Relaxed structures: I4/mmm Rb2HgO2(001) on P21/c ZrO2(111)

6 cells of Rb2HgO2(001) on 2 of ZrO2(111), with [010] along [10-1]; the film is strained by +1.7% and −2.7% in the plane and +0.4% along its normal. The learned potential PET-MAD placed the film on the substrate, for up to three pairs of terminations. DFT then relaxed up to 6 Å on each side of the interface, with the rest of the substrate held and the rest of the film rigid, and the same atoms of each slab alone.

The interface (18 Hg, 148 O, 36 Rb and 56 Zr atoms), relaxed in r2SCAN+rVV10:
258
Lattice="4.2106 6.7692 0 -10.4429 6.7692 0 0 0 56" pbc="T T F"
O -1.206 1.42 7.442
O -4.322 8.189 7.442
O -7.26 8.879 7.7
O 0.067 8.879 7.7
O -9.359 6.332 7.753
O -2.032 6.332 7.753
O -5.835 5.473 7.951
O 1.492 5.473 7.951
Zr -4.005 6.472 8.387
Zr 3.321 6.472 8.387
Zr -7.607 6.897 8.449
Zr -0.28 6.897 8.449
Zr -2.244 2.649 8.633
Zr -5.36 9.418 8.633
Zr 1.758 3.42 8.711
Zr -1.358 10.19 8.711
O -3.645 4.296 9.046
O -6.761 11.065 9.046
O -0.312 3.42 9.092
O -3.428 10.189 9.092
O -5.659 7.636 9.563
O 1.668 7.636 9.563
O -8.627 8.316 9.703
O -1.301 8.316 9.703
O -7.869 5.911 10.231
O -0.542 5.911 10.231
O -3.482 6.562 10.433
O 3.845 6.562 10.433
O -5.646 4.109 10.658
O 1.681 4.109 10.658
O -2.215 3.119 10.85
O -5.331 9.889 10.85
Zr -0.352 4.11 11.17
Zr -3.468 10.879 11.17
Zr -3.73 4.585 11.287
Zr -6.846 11.354 11.287
Zr -8.918 7.319 11.457
Zr -1.591 7.319 11.457
Zr -5.016 7.774 11.568
Zr 2.31 7.774 11.568
O -0.002 1.996 11.898
O -3.118 8.765 11.898
O -7.016 7.738 12.09
O 0.31 7.738 12.09
O -1.9 5.327 12.297
O -5.017 12.096 12.297
O -4.76 6.011 12.556
O 2.567 6.011 12.556
O -4.214 3.557 13.019
O -7.33 10.326 13.019
O 0.249 4.26 13.276
O -2.867 11.029 13.276
O -1.967 1.884 13.512
O -5.083 8.653 13.512
O -8.98 7.597 13.688
O -1.653 7.597 13.688
Zr -0.054 2.285 14.133
Zr -7.072 8.574 14.056
Zr 0.254 8.574 14.056
Zr -3.17 9.054 14.133
Zr -5.205 4.997 14.292
Zr 2.122 4.997 14.292
Zr -1.303 5.477 14.369
Zr -4.419 12.246 14.369
O -6.722 6.454 14.738
O 0.605 6.454 14.738
O -3.292 5.398 14.914
O -6.408 12.167 14.914
O 1.819 3.022 15.149
O -1.297 9.791 15.149
O -1.045 3.725 15.406
O -4.161 10.495 15.406
O -0.495 1.243 15.859
O -3.611 8.012 15.859
O -6.475 8.716 16.116
O 0.852 8.716 16.116
O -8.691 6.34 16.352
O -1.365 6.34 16.352
O -5.261 5.284 16.528
O 2.066 5.284 16.528
Zr -3.353 6.261 16.896
Zr -6.47 13.03 16.896
Zr -6.777 6.74 16.973
Zr 0.549 6.74 16.973
Zr -1.486 2.684 17.132
Zr -4.602 9.453 17.132
Zr -8.026 9.933 17.209
Zr -0.7 9.933 17.209
O -3.003 4.141 17.578
O -6.119 10.91 17.578
O 0.427 3.085 17.754
O -2.689 9.854 17.754
O -4.905 7.478 17.989
O 2.422 7.478 17.989
O -7.768 8.181 18.246
O -0.442 8.181 18.246
O -7.219 5.699 18.699
O 0.108 5.699 18.699
O -2.756 6.403 18.956
O -5.872 13.172 18.956
O -4.972 4.026 19.192
O 2.355 4.026 19.192
O -1.542 2.97 19.368
O -4.658 9.739 19.368
Zr 0.366 3.948 19.736
Zr -2.751 10.717 19.736
Zr -3.058 4.427 19.813
Zr -6.175 11.196 19.813
Zr -1.191 0.85 20.049
Zr -8.21 7.14 19.972
Zr -0.883 7.14 19.972
Zr -4.307 7.619 20.049
O 0.716 1.828 20.418
O -2.4 8.597 20.418
O -6.296 7.54 20.594
O 1.03 7.54 20.594
O -1.186 5.164 20.829
O -4.302 11.933 20.829
O -4.05 5.868 21.086
O 3.277 5.868 21.086
O -6.613 10.178 21.55
O -3.5 3.416 21.553
O 0.967 4.101 21.805
O -2.155 10.869 21.817
O -1.251 1.685 22.02
O -4.365 8.455 22.027
O -8.26 7.424 22.209
O -0.939 7.429 22.212
Zr -6.361 8.418 22.548
Zr 0.96 8.425 22.54
Zr 0.652 2.105 22.645
Zr -2.468 8.875 22.665
Zr -4.529 4.84 22.827
Zr 2.798 4.837 22.811
Zr -7.914 5.309 22.936
Zr -0.591 5.313 22.928
O -6.044 6.304 23.276
O 1.279 6.306 23.254
O -2.616 5.322 23.45
O -5.728 12.082 23.443
O -7.902 9.628 23.671
O -0.574 9.634 23.685
O -0.404 3.515 23.866
O -3.518 10.285 23.895
O 0.363 1.109 24.394
O -2.763 7.879 24.416
O -2.619 1.788 24.542
O -5.731 8.559 24.56
O 2.713 5.123 25.039
O -7.956 6.008 25.02
O -0.625 6.006 25.008
O -4.604 5.124 25.076
Zr -2.688 6.012 25.407
Zr 1.302 6.751 25.449
Zr -5.814 12.784 25.393
Zr -6.035 6.762 25.487
Zr -0.669 2.525 25.652
Zr -4.234 2.95 25.742
Zr -3.792 9.304 25.689
Zr -7.383 9.74 25.721
O -2.388 3.944 26.135
O -5.546 10.74 26.158
O 1.081 3.112 26.326
O -2.018 9.852 26.347
O -4.124 7.31 26.419
O 3.192 7.306 26.385
O -7.072 8.022 26.654
O 0.293 7.998 26.66
Rb -0.614 4.022 29.26
Rb -4.157 6.322 29.344
Rb 1.457 7.435 29.331
Rb -1.978 9.588 29.346
Rb -5.493 11.887 29.308
Rb -7.634 8.477 29.419
O 0.021 1.193 29.747
O -3.423 3.489 29.684
O 2.169 4.583 29.686
O -6.918 5.651 29.722
O -1.342 6.77 29.748
O -4.8 9.121 29.715
Hg 0.021 1.185 31.713
Hg -3.438 3.468 31.656
Hg 2.155 4.576 31.658
Hg -6.92 5.657 31.691
Hg -1.349 6.779 31.713
Hg -4.802 9.105 31.684
O -3.446 3.436 33.624
O 2.137 4.56 33.626
O 0.031 1.171 33.681
O -6.929 5.68 33.658
O -1.345 6.81 33.68
O -4.821 9.074 33.651
Rb -0.654 3.995 34.07
Rb -4.135 6.251 34.07
Rb 1.451 7.379 34.07
Rb -7.616 8.508 34.07
Rb -2.03 9.636 34.07
Rb -5.511 11.892 34.07
Rb 0.034 1.174 36.434
Rb -3.447 3.43 36.434
Rb 2.139 4.558 36.434
Rb -6.928 5.686 36.434
Rb -1.342 6.815 36.434
Rb -4.823 9.071 36.434
O -0.654 3.994 36.848
O -4.134 6.25 36.848
O 1.452 7.378 36.848
O -7.615 8.507 36.848
O -2.029 9.635 36.848
O -5.51 11.891 36.848
Hg -0.655 3.993 38.833
Hg -4.136 6.25 38.833
Hg 1.45 7.378 38.833
Hg -7.617 8.506 38.833
Hg -2.03 9.634 38.833
Hg -5.511 11.891 38.833
O -0.654 3.995 40.818
O -4.135 6.251 40.818
O 1.452 7.379 40.818
O -7.616 8.507 40.818
O -2.029 9.636 40.818
O -5.51 11.892 40.818
Rb 0.034 1.174 41.231
Rb -3.447 3.431 41.231
Rb 2.139 4.559 41.231
Rb -6.928 5.687 41.231
Rb -1.342 6.815 41.231
Rb -4.823 9.072 41.231
Rb -0.654 3.994 43.595
Rb -4.135 6.251 43.595
Rb 1.451 7.379 43.595
Rb -7.616 8.507 43.595
Rb -2.03 9.635 43.595
Rb -5.511 11.892 43.595
O 0.034 1.173 44.009
O -3.447 3.43 44.009
O 2.14 4.558 44.009
O -6.928 5.686 44.009
O -1.341 6.814 44.009
O -4.822 9.071 44.009
Hg 0.036 1.179 45.977
Hg -3.445 3.435 45.977
Hg 2.142 4.563 45.977
Hg -6.926 5.691 45.977
Hg -1.34 6.82 45.977
Hg -4.82 9.076 45.977
O 0.041 1.185 47.947
O -3.439 3.442 47.947
O 2.147 4.57 47.947
O -6.92 5.698 47.947
O -1.334 6.826 47.947
O -4.815 9.083 47.947
Rb -0.65 4.003 48.455
Rb -4.13 6.26 48.455
Rb 1.456 7.388 48.455
Rb -7.611 8.516 48.455
Rb -2.025 9.644 48.455
Rb -5.506 11.901 48.455

The strained slab of I4/mmm Rb2HgO2(001) alone (18 Hg, 36 O and 36 Rb atoms), relaxed in r2SCAN+rVV10:
90
Lattice="4.2106 6.7692 0 -10.4429 6.7692 0 0 0 33.6" pbc="T T F"
Rb -0.657 4 7.244
Rb -4.138 6.257 7.243
Rb 1.449 7.387 7.243
Rb -7.618 8.516 7.244
Rb -2.032 9.642 7.243
Rb -5.513 11.899 7.243
O 0.032 1.185 7.686
O -3.449 3.44 7.686
O 2.138 4.569 7.686
O -6.93 5.697 7.686
O -1.343 6.824 7.686
O -4.824 9.081 7.686
Hg 0.028 1.174 9.653
Hg -3.453 3.43 9.654
Hg 2.133 4.559 9.654
Hg -6.934 5.687 9.653
Hg -1.348 6.815 9.653
Hg -4.828 9.072 9.654
O 0.023 1.164 11.621
O -3.458 3.421 11.621
O 2.128 4.549 11.621
O -6.939 5.677 11.62
O -1.353 6.805 11.62
O -4.834 9.062 11.621
Rb -0.664 3.986 12.045
Rb -4.145 6.243 12.045
Rb 1.441 7.371 12.045
Rb -7.626 8.499 12.045
Rb -2.04 9.627 12.045
Rb -5.521 11.884 12.045
Rb 0.024 1.165 14.409
Rb -3.457 3.422 14.409
Rb 2.129 4.55 14.409
Rb -6.938 5.678 14.409
Rb -1.352 6.806 14.409
Rb -4.833 9.063 14.409
O -0.664 3.985 14.823
O -4.145 6.242 14.823
O 1.442 7.37 14.823
O -7.626 8.498 14.823
O -2.039 9.626 14.823
O -5.52 11.883 14.823
Hg -0.665 3.985 16.808
Hg -4.146 6.242 16.808
Hg 1.44 7.37 16.808
Hg -7.627 8.498 16.808
Hg -2.04 9.626 16.808
Hg -5.521 11.883 16.808
O -0.664 3.986 18.792
O -4.145 6.243 18.792
O 1.442 7.371 18.792
O -7.626 8.499 18.792
O -2.039 9.627 18.792
O -5.52 11.884 18.792
Rb 0.024 1.166 19.205
Rb -3.457 3.422 19.205
Rb 2.129 4.551 19.205
Rb -6.938 5.679 19.205
Rb -1.352 6.807 19.205
Rb -4.833 9.063 19.205
Rb -0.664 3.986 21.57
Rb -4.145 6.242 21.57
Rb 1.441 7.37 21.57
Rb -7.626 8.499 21.57
Rb -2.04 9.627 21.57
Rb -5.521 11.883 21.57
O 0.024 1.165 21.983
O -3.457 3.421 21.983
O 2.129 4.55 21.983
O -6.938 5.678 21.983
O -1.351 6.806 21.983
O -4.832 9.062 21.983
Hg 0.026 1.17 23.952
Hg -3.455 3.427 23.952
Hg 2.131 4.555 23.952
Hg -6.936 5.683 23.952
Hg -1.35 6.811 23.952
Hg -4.83 9.068 23.952
O 0.031 1.177 25.922
O -3.45 3.433 25.922
O 2.137 4.561 25.922
O -6.931 5.69 25.922
O -1.344 6.818 25.922
O -4.825 9.074 25.922
Rb -0.66 3.995 26.43
Rb -4.141 6.251 26.43
Rb 1.446 7.38 26.43
Rb -7.622 8.508 26.43
Rb -2.035 9.636 26.43
Rb -5.516 11.892 26.43
